Relaxed surfaces of MgTiP2O8 (C2/m)

Miller indices refer to the conventional cell with roughly a = 7.9 Å, b = 5.3 Å, c = 6.3 Å, beta = 90.5°. A slab's termination, or an adsorbate's site, needn't be the most stable one. Unless it was free, the lattice is the bulk crystal's, which may come from another functional.

A (001) slab (2 Mg, 16 O, 4 P and 2 Ti atoms), relaxed in r2SCAN with the first 9 atoms held:
24
Lattice="4.7253 0 0 1.8306 4.3563 0 0 0 27.1639" pbc="T T F"
O 4.099 1.202 12.012
O 2.696 3.313 12.012
P 4.158 2.763 12.123
O 4.785 3.179 13.406
Mg 6.4 4.253 13.758
O 1.46 0.97 14.11
P 2.087 1.387 15.393
O 3.549 0.836 15.504
O 2.146 2.948 15.504
O 1.65 1.096 7.449
Mg 0.056 0.037 7.63
P 2.216 1.473 8.831
O 3.65 0.908 8.944
O 2.251 3.013 8.944
O 1.388 0.922 9.972
Ti 6.439 4.278 10.666
O 4.885 3.246 10.831
O 1.303 0.866 16.601
Ti 6.336 4.21 17.096
O 4.792 3.184 17.368
O 3.902 1.111 18.349
O 2.536 3.167 18.349
P 3.972 2.64 18.56
O 4.51 2.997 19.906

A (11-2) slab (4 Mg, 32 O, 8 P and 4 Ti atoms), relaxed in r2SCAN:
48
Lattice="4.7253 0 0 -1.2196 10.7322 0 0 0 24.2766" pbc="T T F"
O 2.864 2.079 6.924
O 1.273 4.122 7.049
P 1.755 2.732 7.7
O 1.854 9.6 7.658
Mg 3.859 0.65 7.779
O 1.225 7.106 7.833
O 0.659 1.742 7.958
Ti 1.721 5.352 8.385
P 1.284 8.512 8.529
O 2.285 3.406 9.013
O 3.412 5.865 8.972
O -0.148 8.883 8.991
O 2.109 8.287 9.803
O 0.821 5.309 10.03
O 4.206 0.073 10.436
P 4.064 5.697 10.387
Ti 3.633 9.003 10.647
O 0.242 2.441 10.659
Mg 1.917 3.399 11.01
O -0.635 7.038 11.139
O 3.445 4.63 11.205
P 4.295 1.331 11.38
O 0.427 9.551 11.618
O 2.846 1.695 11.803
O 2.646 8.789 12.474
O 0.339 0.933 12.659
P 1.197 9.153 12.896
O 1.401 3.445 13.138
O 2.047 5.854 13.072
Mg 3.575 7.085 13.266
Ti 1.859 1.48 13.63
O 0.524 8.043 13.617
O 1.286 10.41 13.84
P 1.428 4.787 13.889
O -0.055 5.175 14.246
O 3.382 2.197 14.473
O 0.914 1.601 15.286
O 2.08 4.618 15.304
O 3.207 7.078 15.264
P 4.208 1.972 15.748
Ti 3.771 5.131 15.892
O 0.107 8.742 16.319
O 4.267 3.378 16.444
Mg 1.633 9.834 16.498
O 3.637 0.884 16.619
P 3.736 7.752 16.576
O -0.506 6.362 17.227
O 2.628 8.405 17.352

A (112) slab (5 Mg, 40 O, 10 P and 5 Ti atoms), relaxed in r2SCAN:
60
Lattice="4.7253 0 0 0.9086 10.8987 0 0 0 26.7767" pbc="T T F"
O 1.634 2.01 7.142
O 3.302 4.028 7.463
O 2.99 6.777 7.647
O 1.963 9.159 7.662
P 2.028 3.272 7.869
O 0.979 4.419 7.95
Mg 1.562 0.126 8.19
Ti 4.26 5.55 8.27
P 2.16 7.875 8.445
O 0.771 7.155 8.735
O 4.221 10.734 9.056
O 2.286 2.759 9.314
O 2.872 8.151 9.744
O 0.66 0.613 10.142
O 3.819 5.444 10.077
P 3.918 0.111 10.405
O 4.754 3.229 10.583
Mg 4.534 7.767 10.644
Ti 1.613 2.231 10.924
O 3.156 1.173 11.21
P 3.965 4.36 11.239
O 4.867 9.763 11.348
O 2.535 3.894 11.616
O 1.327 7.077 11.656
O 4.648 4.931 12.426
O 1.028 2.087 12.839
O 3.4 8.011 12.758
P 1.946 7.472 12.949
O 2.795 10.656 13.124
Mg 1.52 4.178 13.388
Ti 4.337 9.628 13.388
O 1.152 8.599 13.653
P 1.093 0.885 13.828
O 2.012 6.27 13.938
O 4.365 0.346 14.019
O 3.117 3.426 14.35
O 1.712 1.279 15.12
O 0.504 4.462 15.161
O 3.806 9.492 15.429
P 3.799 3.997 15.537
O 4.609 7.183 15.566
Ti 1.426 6.126 15.853
Mg 3.231 0.589 16.133
O 3.01 5.127 16.194
P 3.847 8.246 16.371
O 2.379 7.743 16.635
O 3.945 2.913 16.7
O 0.168 0.205 17.033
O 0.753 5.598 17.463
O 4.452 8.521 17.72
O 2.268 1.202 18.042
P 0.879 0.481 18.332
Ti 3.504 2.807 18.507
Mg 1.477 8.23 18.587
O 2.06 3.938 18.826
P 1.012 5.084 18.908
O 4.774 1.579 19.13
O 1.985 10.096 19.115
O 4.462 4.329 19.314
O 1.405 6.347 19.635

A (10-1) slab (5 Mg, 40 O, 10 P and 5 Ti atoms), relaxed in r2SCAN with the first 22 atoms held:
60
Lattice="5.2304 0 0 0 10.0057 0 0 0 26.9232" pbc="T T F"
P 2.615 6.138 11.41
O 2.615 4.738 11.913
O 1.348 6.91 11.909
O 3.883 6.91 11.909
O 2.615 9.843 12.012
O 0 9.231 12.391
O 1.267 2.158 12.494
O 3.963 2.158 12.494
O 0 4.33 12.489
P 0 2.93 12.993
Ti 2.615 1.043 13.462
Mg 0 6.045 13.462
P 0 9.161 13.93
O 0 7.761 14.434
O 1.267 9.933 14.429
O 3.963 9.933 14.429
O 0 2.86 14.532
O 2.615 2.248 14.911
O 1.348 5.181 15.014
O 3.883 5.181 15.014
O 2.615 7.353 15.01
P 2.615 5.953 15.513
O 0 3.539 7.018
O 0 8.342 7.43
O 1.261 6.13 7.493
O 3.969 6.13 7.493
P 0 6.913 7.904
Ti 2.615 5.167 8.409
P 0 3.223 8.452
Mg 0 9.915 8.591
O 0 1.763 8.863
O 1.301 3.883 9.175
O 3.929 3.883 9.175
O 0 6.918 9.474
O 2.615 6.26 9.87
O 2.615 1.312 9.951
O 1.351 9.158 9.979
O 3.879 9.158 9.979
P 2.615 9.93 10.483
Mg 2.615 3.082 10.764
Ti 0 8.001 10.961
Ti 0 4.089 15.962
Mg 2.615 9.009 16.159
P 2.615 2.16 16.44
O 1.351 2.932 16.944
O 3.879 2.932 16.944
O 2.615 0.773 16.972
O 2.615 5.831 17.053
O 0 5.173 17.449
O 1.301 8.207 17.748
O 3.929 8.207 17.748
O 0 0.322 18.06
Mg 0 2.176 18.332
Ti 2.615 6.924 18.514
P 0 8.868 18.471
P 0 5.177 19.019
O 1.261 5.961 19.43
O 3.969 5.961 19.43
O 0 3.749 19.493
O 0 8.552 19.905
